Relaxed structures from a DFT study of these cases:
- the reaction Al(HCOO)* + F* + HCOOH(g) → Al(HCOO)2* + HF(g) at a top Al atom (originally bonded to 2 O and 2 F) on amorphous Al2O3 with 7.2 F per nm²
- the reaction Al(HCOO)2* + F* → Al vacancy + AlF(HCOO)2(g) at a top Al atom (originally bonded to 2 O and 2 F) on amorphous Al2O3 with 7.2 F per nm²
- the reaction Al* + 3 F* → Al vacancy + AlF3(g) at a top Al atom (originally bonded to 2 O and 2 F) on amorphous Al2O3 with 7.2 F per nm²
- the reaction Al* + 3 F* + 2 HCOOH(g) → Al vacancy + AlF(HCOO)2(g) + 2 HF(g) at a top Al atom (originally bonded to 2 O and 2 F) on amorphous Al2O3 with 7.2 F per nm²
- a top Al atom (originally bonded to 2 O and 2 F) carrying 1 HCOO (the surface has 1 F fewer) on amorphous Al2O3 with 7.2 F per nm²
- a top Al atom (originally bonded to 2 O and 2 F) carrying 2 HCOO (the surface has 2 F fewer) on amorphous Al2O3 with 7.2 F per nm²

They can include metastable forms and reference structures, such as a clean host or a free molecule. Learned potentials proposed many of the starting structures, and made any amorphous part.

A slab (Al36C2F6H8O57), relaxed in r2SCAN+rVV10 with the first 52 atoms held:
109
Lattice="10.3634 0 0 -0.0736 10.699 0 0 0 30" pbc="T T F"
H 0.559 4.656 6
H 9.607 0.713 6.199
H 5.632 10.403 6.731
O 0.467 5.129 6.829
O 9.748 10.666 6.761
H 9.216 6.821 7.071
O 5.081 10.394 7.52
H 5.85 3.325 7.611
H 1.074 0.032 7.696
O 8.667 6.339 7.703
O 9.895 2.857 7.856
O 7.309 9.059 7.923
O 7.394 1.112 8.008
O 5.21 2.731 8.013
O 2.407 3.369 8.13
Al 9.449 4.684 8.081
Al 1.776 5.05 8.104
O 2.843 6.349 8.106
Al 8.641 10.293 8.097
O 1.708 0.529 8.281
Al 1.059 2.227 8.485
Al 5.694 1.061 8.626
O 7.882 4.029 8.639
O 9.609 8.793 8.656
Al 8.473 2.212 8.85
Al 5.698 9.097 8.78
Al 8.071 7.672 8.858
O 3.776 9.044 9.201
Al 3.864 3.176 9.336
O 0.419 4.942 9.326
O 9.387 0.712 9.424
Al 3.141 7.388 9.432
O 4.031 1.361 9.509
O 6.329 7.542 9.528
Al 2.936 10.63 9.5
O 5.972 10.427 9.972
Al 6.879 4.149 10.114
O 0.801 2.328 10.245
O 5.134 4.168 10.174
Al 10.305 8.272 10.16
O 1.593 7.613 10.329
O 9.011 7.104 10.36
O 7.605 2.534 10.503
O 2.728 4.054 10.619
Al 0.226 0.58 10.739
O 4.096 6.629 10.674
Al 0.954 4.024 10.781
O 1.936 10.629 10.955
O 7.274 5.504 11.122
Al 5.875 6.843 11.183
O 9.971 9.604 11.252
Al 4.009 4.947 11.604
Al 5.987 10.022 11.588
Al 8.883 5.886 11.677
O 10.004 4.466 11.912
Al 8.063 1.823 12.064
Al 1.946 7.34 12.063
O 9.791 1.307 12.225
O 6.4 8.397 12.207
O 4.434 10.517 12.244
O 2.311 5.713 12.396
O 6.948 0.517 12.538
O 5.28 5.867 12.554
O 0.26 7.509 12.699
Al 2.663 10.452 12.779
Al 10.032 9.209 12.946
O 2.733 8.544 13.123
O 7.895 3.138 13.195
O 2.394 1.627 13.336
O 3.798 4.106 13.426
O 8.593 5.896 13.483
Al 0.641 1.36 13.578
O 0.871 10.312 13.604
Al 5.376 0.393 13.702
Al 9.519 4.13 13.78
Al 6.997 8.481 13.951
O 8.765 8.616 13.995
Al 2.295 5.06 14.065
O 5.308 2.064 14.203
Al 5.02 5.776 14.248
Al 9.986 6.86 14.317
Al 3.549 2.584 14.367
O 0.533 5.294 14.371
O 10.243 2.583 14.537
F 3.704 10.571 14.451
Al 6.808 3.057 14.605
O 6.292 9.967 14.74
O 3.394 6.354 14.809
O 6.388 7.03 14.752
Al 2.736 8 14.841
O 6.086 4.613 15.057
Al 7.587 5.683 15.069
F 0.981 7.784 15.185
F 2.381 3.692 15.255
O 8.5 4.148 15.379
O 7.523 1.826 15.712
F 8.908 6.704 15.804
Al 9.193 2.526 16.02
Al 6.814 0.286 16.122
O 3.541 1.769 16.153
F 3.249 8.791 16.196
O 9.859 0.64 16.293
C 9.282 10.327 16.799
O 5.295 0.594 16.957
C 4.08 0.996 16.955
O 8.026 10.122 16.997
H 9.938 9.51 17.117
F 9.61 2.887 17.585
H 3.475 0.617 17.785

A slab (Al36C2F6H8O57), relaxed in r2SCAN+rVV10 with the first 52 atoms held:
109
Lattice="10.3634 0 0 -0.0736 10.699 0 0 0 30" pbc="T T F"
H 0.559 4.656 6
H 9.607 0.713 6.199
H 5.632 10.403 6.731
O 0.467 5.129 6.829
O 9.748 10.666 6.761
H 9.216 6.821 7.071
O 5.081 10.394 7.52
H 5.85 3.325 7.611
H 1.074 0.032 7.696
O 8.667 6.339 7.703
O 9.895 2.857 7.856
O 7.309 9.059 7.923
O 7.394 1.112 8.008
O 5.21 2.731 8.013
O 2.407 3.369 8.13
Al 9.449 4.684 8.081
Al 1.776 5.05 8.104
O 2.843 6.349 8.106
Al 8.641 10.293 8.097
O 1.708 0.529 8.281
Al 1.059 2.227 8.485
Al 5.694 1.061 8.626
O 7.882 4.029 8.639
O 9.609 8.793 8.656
Al 8.473 2.212 8.85
Al 5.698 9.097 8.78
Al 8.071 7.672 8.858
O 3.776 9.044 9.201
Al 3.864 3.176 9.336
O 0.419 4.942 9.326
O 9.387 0.712 9.424
Al 3.141 7.388 9.432
O 4.031 1.361 9.509
O 6.329 7.542 9.528
Al 2.936 10.63 9.5
O 5.972 10.427 9.972
Al 6.879 4.149 10.114
O 0.801 2.328 10.245
O 5.134 4.168 10.174
Al 10.305 8.272 10.16
O 1.593 7.613 10.329
O 9.011 7.104 10.36
O 7.605 2.534 10.503
O 2.728 4.054 10.619
Al 0.226 0.58 10.739
O 4.096 6.629 10.674
Al 0.954 4.024 10.781
O 1.936 10.629 10.955
O 7.274 5.504 11.122
Al 5.875 6.843 11.183
O 9.971 9.604 11.252
Al 4.009 4.947 11.604
Al 5.928 10.083 11.635
Al 8.885 5.884 11.679
O 10.033 4.492 11.905
Al 8.073 1.846 12.079
Al 1.983 7.36 12.052
O 9.786 1.286 12.223
O 6.358 8.442 12.222
O 2.363 5.759 12.424
O 4.436 10.569 12.49
O 6.954 0.55 12.553
O 5.285 5.881 12.577
O 0.321 7.533 12.738
Al 2.61 10.476 12.689
Al 10.041 9.215 12.946
O 2.353 1.596 13.119
O 2.796 8.577 13.084
O 7.992 3.171 13.205
O 3.74 3.978 13.191
O 8.703 5.907 13.5
Al 0.647 1.349 13.556
O 0.905 10.297 13.593
Al 9.586 4.124 13.758
Al 5.51 0.526 13.858
Al 2.428 4.958 14.034
Al 7.025 8.585 13.96
O 8.763 8.706 13.967
Al 3.651 2.455 14.068
O 5.475 2.251 14.15
Al 5.2 5.902 14.29
Al 10.155 6.787 14.324
O 0.673 5.221 14.385
O -0.01 2.636 14.486
Al 6.969 3.106 14.689
F 3.865 0.672 14.773
O 3.512 6.283 14.802
O 6.513 7.098 14.764
Al 2.854 7.933 14.755
O 6.337 10.03 14.827
O 6.21 4.69 15.067
Al 7.716 5.731 15.094
F 2.695 3.447 15.233
F 1.138 7.726 15.2
O 8.588 4.154 15.389
O 7.704 1.771 15.711
F 9.072 6.725 15.791
F 3.539 8.927 15.869
Al 9.351 2.515 16.012
O 10.231 0.771 16.155
Al 7.036 0.195 16.305
C 9.727 10.358 16.518
H 0.088 9.548 16.658
O 8.517 10.069 16.748
O 5.44 1.046 16.994
F 9.754 2.928 17.567
C 5.265 0.02 17.722
O 6.089 9.836 17.688
H 4.301 10.614 18.346

A slab (Al36C2F6H8O57), relaxed in r2SCAN+rVV10 with the first 52 atoms held:
109
Lattice="10.3634 0 0 -0.0736 10.699 0 0 0 30" pbc="T T F"
H 0.559 4.656 6
H 9.607 0.713 6.199
H 5.632 10.403 6.731
O 0.467 5.129 6.829
O 9.748 10.666 6.761
H 9.216 6.821 7.071
O 5.081 10.394 7.52
H 5.85 3.325 7.611
H 1.074 0.032 7.696
O 8.667 6.339 7.703
O 9.895 2.857 7.856
O 7.309 9.059 7.923
O 7.394 1.112 8.008
O 5.21 2.731 8.013
O 2.407 3.369 8.13
Al 9.449 4.684 8.081
Al 1.776 5.05 8.104
O 2.843 6.349 8.106
Al 8.641 10.293 8.097
O 1.708 0.529 8.281
Al 1.059 2.227 8.485
Al 5.694 1.061 8.626
O 7.882 4.029 8.639
O 9.609 8.793 8.656
Al 8.473 2.212 8.85
Al 5.698 9.097 8.78
Al 8.071 7.672 8.858
O 3.776 9.044 9.201
Al 3.864 3.176 9.336
O 0.419 4.942 9.326
O 9.387 0.712 9.424
Al 3.141 7.388 9.432
O 4.031 1.361 9.509
O 6.329 7.542 9.528
Al 2.936 10.63 9.5
O 5.972 10.427 9.972
Al 6.879 4.149 10.114
O 0.801 2.328 10.245
O 5.134 4.168 10.174
Al 10.305 8.272 10.16
O 1.593 7.613 10.329
O 9.011 7.104 10.36
O 7.605 2.534 10.503
O 2.728 4.054 10.619
Al 0.226 0.58 10.739
O 4.096 6.629 10.674
Al 0.954 4.024 10.781
O 1.936 10.629 10.955
O 7.274 5.504 11.122
Al 5.875 6.843 11.183
O 9.971 9.604 11.252
Al 4.009 4.947 11.604
Al 5.934 10.076 11.632
Al 8.885 5.882 11.681
O 10.037 4.493 11.907
Al 1.976 7.355 12.05
Al 8.081 1.848 12.082
O 9.802 1.294 12.226
O 6.361 8.438 12.219
O 2.356 5.757 12.424
O 6.978 0.529 12.545
O 4.442 10.553 12.506
O 5.283 5.887 12.576
O 0.315 7.535 12.741
Al 2.613 10.462 12.682
Al 10.039 9.219 12.949
O 2.792 8.574 13.071
O 2.393 1.566 13.164
O 8.012 3.178 13.205
O 3.734 3.983 13.191
O 8.707 5.916 13.499
Al 0.669 1.345 13.557
O 0.908 10.293 13.594
Al 5.525 0.54 13.839
Al 9.593 4.114 13.763
O 5.509 2.274 14.019
Al 2.431 4.955 14.037
Al 7.027 8.59 13.951
O 8.758 8.738 13.975
Al 3.684 2.472 14.095
Al 5.201 5.919 14.288
Al 10.167 6.777 14.325
O 0.674 5.212 14.386
O 0.002 2.615 14.506
Al 6.947 3.123 14.674
Al 2.856 7.935 14.744
O 3.511 6.288 14.797
O 6.515 7.115 14.769
O 6.346 10.041 14.833
F 3.966 0.737 14.861
O 6.221 4.709 15.041
Al 7.722 5.739 15.087
F 2.685 3.463 15.228
F 1.142 7.724 15.199
O 8.599 4.164 15.393
O 7.723 1.782 15.645
F 9.078 6.737 15.787
F 3.569 8.946 15.818
Al 9.35 2.528 16.011
Al 7.107 0.243 16.224
O 10.159 0.711 16.22
C 9.66 10.322 16.642
O 8.433 10.027 16.84
O 5.147 2.454 16.884
H 0.017 9.529 16.873
O 5.93 0.439 17.501
C 5.159 1.494 17.63
F 9.742 2.906 17.575
H 4.499 1.43 18.506

A slab (Al36C2F6H8O57), relaxed in r2SCAN+rVV10 with the first 52 atoms held:
109
Lattice="10.3634 0 0 -0.0736 10.699 0 0 0 30" pbc="T T F"
H 0.559 4.656 6
H 9.607 0.713 6.199
H 5.632 10.403 6.731
O 0.467 5.129 6.829
O 9.748 10.666 6.761
H 9.216 6.821 7.071
O 5.081 10.394 7.52
H 5.85 3.325 7.611
H 1.074 0.032 7.696
O 8.667 6.339 7.703
O 9.895 2.857 7.856
O 7.309 9.059 7.923
O 7.394 1.112 8.008
O 5.21 2.731 8.013
O 2.407 3.369 8.13
Al 9.449 4.684 8.081
Al 1.776 5.05 8.104
O 2.843 6.349 8.106
Al 8.641 10.293 8.097
O 1.708 0.529 8.281
Al 1.059 2.227 8.485
Al 5.694 1.061 8.626
O 7.882 4.029 8.639
O 9.609 8.793 8.656
Al 8.473 2.212 8.85
Al 5.698 9.097 8.78
Al 8.071 7.672 8.858
O 3.776 9.044 9.201
Al 3.864 3.176 9.336
O 0.419 4.942 9.326
O 9.387 0.712 9.424
Al 3.141 7.388 9.432
O 4.031 1.361 9.509
O 6.329 7.542 9.528
Al 2.936 10.63 9.5
O 5.972 10.427 9.972
Al 6.879 4.149 10.114
O 0.801 2.328 10.245
O 5.134 4.168 10.174
Al 10.305 8.272 10.16
O 1.593 7.613 10.329
O 9.011 7.104 10.36
O 7.605 2.534 10.503
O 2.728 4.054 10.619
Al 0.226 0.58 10.739
O 4.096 6.629 10.674
Al 0.954 4.024 10.781
O 1.936 10.629 10.955
O 7.274 5.504 11.122
Al 5.875 6.843 11.183
O 9.971 9.604 11.252
Al 4.009 4.947 11.604
Al 8.887 5.884 11.679
Al 5.928 10.089 11.65
O 10.04 4.493 11.908
Al 1.979 7.351 12.042
Al 8.074 1.839 12.072
O 9.792 1.291 12.224
O 6.362 8.443 12.235
O 2.361 5.756 12.419
O 4.439 10.558 12.539
O 6.971 0.544 12.556
O 5.284 5.877 12.578
O 0.315 7.512 12.712
Al 2.611 10.459 12.685
Al 10.043 9.195 12.938
O 2.347 1.569 13.128
O 2.78 8.571 13.068
O 8.008 3.191 13.177
O 3.714 3.973 13.18
O 8.696 5.89 13.502
Al 0.643 1.33 13.555
O 0.891 10.282 13.602
Al 9.598 4.129 13.76
Al 5.518 0.505 13.925
O 5.452 2.26 14.05
Al 2.422 4.96 14.027
Al 7.036 8.604 13.994
O 8.793 8.627 13.967
Al 3.639 2.447 14.051
Al 5.199 5.929 14.289
Al 10.126 6.807 14.312
O 0.665 5.226 14.384
O 10.338 2.604 14.513
Al 6.907 3.12 14.586
Al 2.842 7.932 14.74
O 3.506 6.283 14.797
O 6.519 7.098 14.777
F 3.89 0.74 14.851
O 6.387 10.037 14.861
O 6.205 4.691 15.045
Al 7.716 5.724 15.09
F 2.684 3.445 15.226
F 1.124 7.725 15.184
O 8.602 4.147 15.4
O 7.596 1.787 15.587
F 9.069 6.701 15.806
F 3.54 8.937 15.823
Al 9.228 2.462 15.935
O 10.062 0.707 16.175
Al 7.081 0.295 16.435
C 9.621 10.234 16.448
H 0.04 9.478 16.564
O 8.431 9.847 16.595
F 5.597 0.332 17.163
O 9.283 2.75 17.718
O 7.851 1.073 18.171
C 8.593 2.007 18.502
H 8.689 2.246 19.568
